Relaxed structures: I4/mmm HfH2(101) on Cmcm Ca3VN3(010)

9 cells of HfH2(101) on 2 of Ca3VN3(010), with [1-1-1] along [101]; the film is strained by +2.6% and −2.5% in the plane and +0.0% along its normal. The learned potential PET-MAD placed the film on the substrate, for up to three pairs of terminations. DFT then relaxed up to 6 Å on each side of the interface, with the rest of the substrate held and the rest of the film rigid, and the same atoms of each slab alone.

The interface (60 Ca, 72 H, 36 Hf, 60 N and 20 V atoms), relaxed in r2SCAN+rVV10:
248
Lattice="5.0464 8.4955 0 -5.0464 8.4955 0 0 0 50.4" pbc="T T F"
Ca 1.262 4.247 7.615
Ca 1.262 12.742 7.615
Ca -1.259 6.57 7.899
Ca 3.787 6.57 7.899
Ca -1.262 10.415 7.9
Ca 3.784 10.415 7.9
N -1.269 4.245 7.967
N -3.795 6.802 7.985
N 1.251 6.802 7.985
N -3.791 10.178 7.986
N 1.256 10.178 7.986
N -1.269 12.74 7.967
V -3.781 8.492 8.633
V 1.265 8.492 8.633
V -1.259 4.245 9.756
V -1.259 12.74 9.756
N -3.785 8.493 10.441
N 1.261 8.493 10.441
Ca 1.263 2.417 10.531
N -1.263 2.587 10.464
N -1.264 5.906 10.46
Ca 1.26 6.073 10.531
Ca 1.263 10.913 10.531
N -1.263 11.082 10.464
N -1.264 14.401 10.46
Ca 1.26 14.568 10.531
Ca -1.26 8.493 10.624
Ca 3.786 8.493 10.624
Ca -3.785 8.495 12.834
Ca 1.262 8.495 12.834
Ca -1.262 2.432 12.908
Ca -1.262 6.063 12.908
Ca -1.262 10.928 12.908
Ca -1.262 14.559 12.908
N 1.262 2.605 12.999
N 1.262 5.891 12.999
N -1.262 8.495 13.026
N 3.785 8.495 13.026
N 1.262 11.1 12.999
N 1.262 14.386 12.999
V 1.262 4.248 13.75
V 1.262 12.743 13.75
V -1.262 8.495 14.839
V 3.785 8.495 14.839
N 1.262 4.248 15.563
N -1.262 6.852 15.59
N 3.785 6.852 15.59
N -1.262 10.139 15.59
N 3.785 10.139 15.59
N 1.262 12.743 15.563
Ca -3.785 6.68 15.682
Ca 1.262 6.68 15.682
Ca -3.785 10.311 15.682
Ca 1.262 10.311 15.682
Ca -1.262 4.248 15.755
Ca -1.262 12.743 15.755
Ca 1.262 4.248 17.992
Ca 1.262 12.743 17.992
Ca -1.262 6.68 18.066
Ca 3.785 6.68 18.066
Ca -1.262 10.311 18.066
Ca 3.785 10.311 18.066
N -1.262 4.248 18.185
N -3.785 6.852 18.158
N 1.262 6.852 18.158
N -3.785 10.139 18.158
N 1.262 10.139 18.158
N -1.262 12.743 18.185
V -3.785 8.495 18.909
V 1.262 8.495 18.909
V -1.262 4.248 19.998
V -1.262 12.743 19.998
N -1.262 2.605 20.749
N -1.262 5.891 20.749
N -3.785 8.495 20.722
N 1.262 8.495 20.722
N -1.262 11.1 20.749
N -1.262 14.386 20.749
Ca 1.262 2.432 20.84
Ca 1.262 6.063 20.84
Ca 1.262 10.928 20.84
Ca 1.262 14.559 20.84
Ca -1.262 8.495 20.914
Ca 3.785 8.495 20.914
Ca -1.262 2.432 23.225
Ca -1.262 6.063 23.225
Ca -3.785 8.495 23.151
Ca 1.262 8.495 23.151
Ca -1.262 10.928 23.225
Ca -1.262 14.559 23.225
N 1.262 2.605 23.316
N 1.262 5.891 23.316
N -1.262 8.495 23.343
N 3.785 8.495 23.343
N 1.262 11.1 23.316
N 1.262 14.386 23.316
V 1.262 4.248 24.068
V 1.262 12.743 24.068
V -1.262 8.495 25.156
V 3.785 8.495 25.156
N 1.262 4.248 25.88
N -1.262 6.852 25.908
N 3.785 6.852 25.908
N -1.262 10.139 25.908
N 3.785 10.139 25.908
N 1.262 12.743 25.88
Ca -3.785 6.68 25.999
Ca 1.262 6.68 25.999
Ca -3.785 10.311 25.999
Ca 1.262 10.311 25.999
Ca -1.262 4.248 26.073
Ca -1.262 12.743 26.073
Ca 1.262 4.199 28.297
Ca -1.259 10.312 28.346
Ca 3.785 10.314 28.346
Ca 1.263 12.808 28.299
Ca -1.259 6.669 28.359
Ca 3.784 6.668 28.357
N -3.784 6.799 28.441
N 1.263 6.829 28.44
N 1.263 10.139 28.426
N -3.784 10.195 28.433
N -1.263 4.245 28.583
N -1.26 12.739 28.583
V -3.784 8.501 29.109
V 1.263 8.486 29.172
V -1.252 4.249 30.403
V -1.268 12.74 30.402
Ca 1.263 6.12 30.838
Ca 1.268 10.838 30.794
N -3.803 8.514 30.855
N 1.265 8.488 30.998
Ca 1.256 2.334 31.121
Ca 1.264 14.682 31.138
N -1.469 2.623 31.201
N -1.077 5.877 31.182
Ca -1.208 8.479 31.199
Ca 3.734 8.474 31.19
N -1.039 11.119 31.2
N -1.442 14.369 31.184
H 1.274 4.734 32.901
H 1.275 10.464 32.941
H -2.337 4.742 33.083
H -0.568 7.686 33.135
H 3.12 7.69 33.132
H -0.148 13.241 33.071
H -0.076 1.836 33.173
H -2.411 10.325 33.176
Hf 3.144 11.256 33.349
Hf -0.557 5.705 33.423
Hf 3.115 5.711 33.406
H -3.756 7.515 33.379
Hf -0.592 11.261 33.353
Hf 1.274 8.471 33.462
Hf 1.283 3.067 34.131
Hf -2.177 8.522 34.125
Hf 4.745 8.52 34.105
Hf 1.276 14.11 34.162
H 1.28 6.543 34.294
H -0.512 3.842 34.412
H -1.973 12.345 34.41
H -0.386 9.44 34.46
H 2.955 9.437 34.456
H 1.28 12.114 34.466
H -2.054 6.555 34.599
H -0.438 15.052 34.597
H -3.766 9.54 34.701
H 1.285 8.342 35.722
H -0.439 5.53 35.784
H 3.005 5.53 35.787
H -0.382 11.188 35.815
H 2.95 11.188 35.813
H 1.283 2.721 36.049
H -2.056 8.366 36.036
H 4.625 8.367 36.02
H 1.283 14.008 36.069
Hf 1.284 6.38 36.389
Hf -0.445 3.634 36.549
Hf -0.343 9.289 36.526
Hf 2.914 9.289 36.522
Hf 1.284 12.043 36.51
Hf -2.033 12.128 36.548
Hf -2.02 6.421 36.636
Hf -0.46 14.917 36.634
Hf -3.764 9.308 36.701
H 1.286 4.495 37.247
H -0.323 7.327 37.212
H 2.893 7.329 37.21
H 1.287 10.161 37.23
H -0.448 1.685 37.266
H -2.113 4.483 37.251
H -3.762 7.316 37.296
H -2.03 10.18 37.267
H -0.364 12.979 37.252
H -0.392 3.353 38.625
H -2.074 6.185 38.625
H 1.29 6.185 38.625
H -3.756 9.017 38.625
H -0.392 9.017 38.625
H 2.972 9.017 38.625
H -2.074 11.849 38.625
H 1.29 11.849 38.625
H -0.392 14.68 38.625
Hf -0.391 1.421 39.289
Hf -2.073 4.253 39.289
Hf 1.291 4.253 39.289
Hf -3.755 7.085 39.289
Hf -0.391 7.085 39.289
Hf 2.973 7.085 39.289
Hf -2.073 9.916 39.289
Hf 1.291 9.916 39.289
Hf -0.391 12.748 39.289
H 1.294 2.314 40.03
H -0.389 5.146 40.03
H 2.976 5.146 40.03
H -2.071 7.978 40.03
H 1.294 7.978 40.03
H 4.658 7.978 40.03
H -0.388 10.809 40.03
H 2.976 10.809 40.03
H 1.294 13.641 40.03
H -0.391 1.173 41.361
H -2.073 4.005 41.361
H 1.291 4.005 41.361
H -3.755 6.837 41.361
H -0.391 6.837 41.361
H 2.973 6.837 41.361
H -2.073 9.669 41.361
H 1.291 9.669 41.361
H -0.391 12.5 41.361
Hf -0.389 4.896 42.047
Hf -2.071 7.728 42.047
Hf 1.294 7.728 42.047
Hf -3.753 10.559 42.047
Hf -0.389 10.559 42.047
Hf 2.976 10.559 42.047
Hf -2.071 13.391 42.047
Hf 1.294 13.391 42.047
Hf -0.389 16.223 42.047
H -0.387 2.986 42.847
H -2.07 5.818 42.847
H 1.295 5.818 42.847
H -3.752 8.65 42.847
H -0.387 8.65 42.847
H 2.977 8.65 42.847
H -2.07 11.482 42.847
H 1.295 11.482 42.847
H -0.387 14.314 42.847

The strained slab of I4/mmm HfH2(101) alone (72 H and 36 Hf atoms), relaxed in r2SCAN+rVV10:
108
Lattice="5.0464 8.4955 0 -5.0464 8.4955 0 0 0 23.04" pbc="T T F"
H -0.416 2.318 6.626
H -2.098 5.15 6.626
H 1.266 5.15 6.626
H -3.78 7.982 6.626
H -0.416 7.982 6.626
H 2.949 7.982 6.626
H -2.098 10.814 6.626
H 1.267 10.814 6.626
H -0.416 13.646 6.626
Hf 1.267 3.259 7.479
Hf -0.415 6.091 7.479
Hf 2.949 6.091 7.479
Hf -2.098 8.923 7.479
Hf 1.267 8.923 7.479
Hf 4.631 8.923 7.479
Hf -0.415 11.755 7.479
Hf 2.949 11.755 7.479
Hf 1.267 14.586 7.479
H -0.414 4.137 8.098
H -2.096 6.969 8.098
H 1.268 6.969 8.098
H -3.779 9.801 8.098
H -0.414 9.801 8.098
H 2.95 9.801 8.098
H -2.096 12.633 8.098
H 1.268 12.633 8.098
H -0.414 15.465 8.098
H 1.276 2.952 9.446
H -0.406 5.784 9.446
H 2.958 5.784 9.446
H -2.088 8.615 9.446
H 1.276 8.615 9.446
H 4.64 8.615 9.446
H -0.406 11.447 9.446
H 2.958 11.447 9.446
H 1.276 14.279 9.446
Hf -0.404 3.816 10.175
Hf -2.086 6.647 10.175
Hf 1.278 6.647 10.175
Hf -3.768 9.479 10.175
Hf -0.404 9.479 10.175
Hf 2.96 9.479 10.175
Hf -2.086 12.311 10.175
Hf 1.278 12.311 10.175
Hf -0.404 15.143 10.175
H -0.403 1.864 10.839
H -2.085 4.696 10.839
H 1.279 4.696 10.839
H -3.767 7.527 10.839
H -0.403 7.527 10.839
H 2.961 7.528 10.839
H -2.085 10.359 10.839
H 1.279 10.359 10.839
H -0.403 13.191 10.839
H -0.393 3.48 12.196
H -2.075 6.312 12.196
H 1.29 6.312 12.196
H -3.757 9.143 12.196
H -0.393 9.143 12.196
H 2.972 9.143 12.196
H -2.075 11.975 12.196
H 1.29 11.975 12.196
H -0.393 14.807 12.196
Hf -0.391 1.548 12.861
Hf -2.074 4.38 12.861
Hf 1.291 4.38 12.861
Hf -3.756 7.211 12.861
Hf -0.391 7.211 12.861
Hf 2.973 7.211 12.861
Hf -2.074 10.043 12.861
Hf 1.291 10.043 12.861
Hf -0.391 12.875 12.861
H 1.293 2.441 13.602
H -0.389 5.272 13.602
H 2.975 5.272 13.602
H -2.071 8.104 13.602
H 1.293 8.104 13.602
H 4.657 8.104 13.602
H -0.389 10.936 13.602
H 2.975 10.936 13.602
H 1.293 13.768 13.602
H -0.391 1.3 14.933
H -2.073 4.132 14.933
H 1.291 4.132 14.933
H -3.755 6.963 14.933
H -0.391 6.964 14.933
H 2.973 6.963 14.933
H -2.073 9.795 14.933
H 1.291 9.795 14.933
H -0.391 12.627 14.933
Hf 1.293 2.191 15.618
Hf -0.389 5.022 15.618
Hf 2.975 5.022 15.618
Hf -2.071 7.854 15.618
Hf 1.293 7.854 15.618
Hf 4.657 7.854 15.618
Hf -0.389 10.686 15.618
Hf 2.975 10.686 15.618
Hf 1.293 13.518 15.618
H -0.388 3.113 16.418
H -2.07 5.945 16.418
H 1.294 5.945 16.418
H -3.752 8.777 16.418
H -0.388 8.777 16.418
H 2.977 8.777 16.418
H -2.07 11.608 16.418
H 1.294 11.608 16.418
H -0.388 14.44 16.418
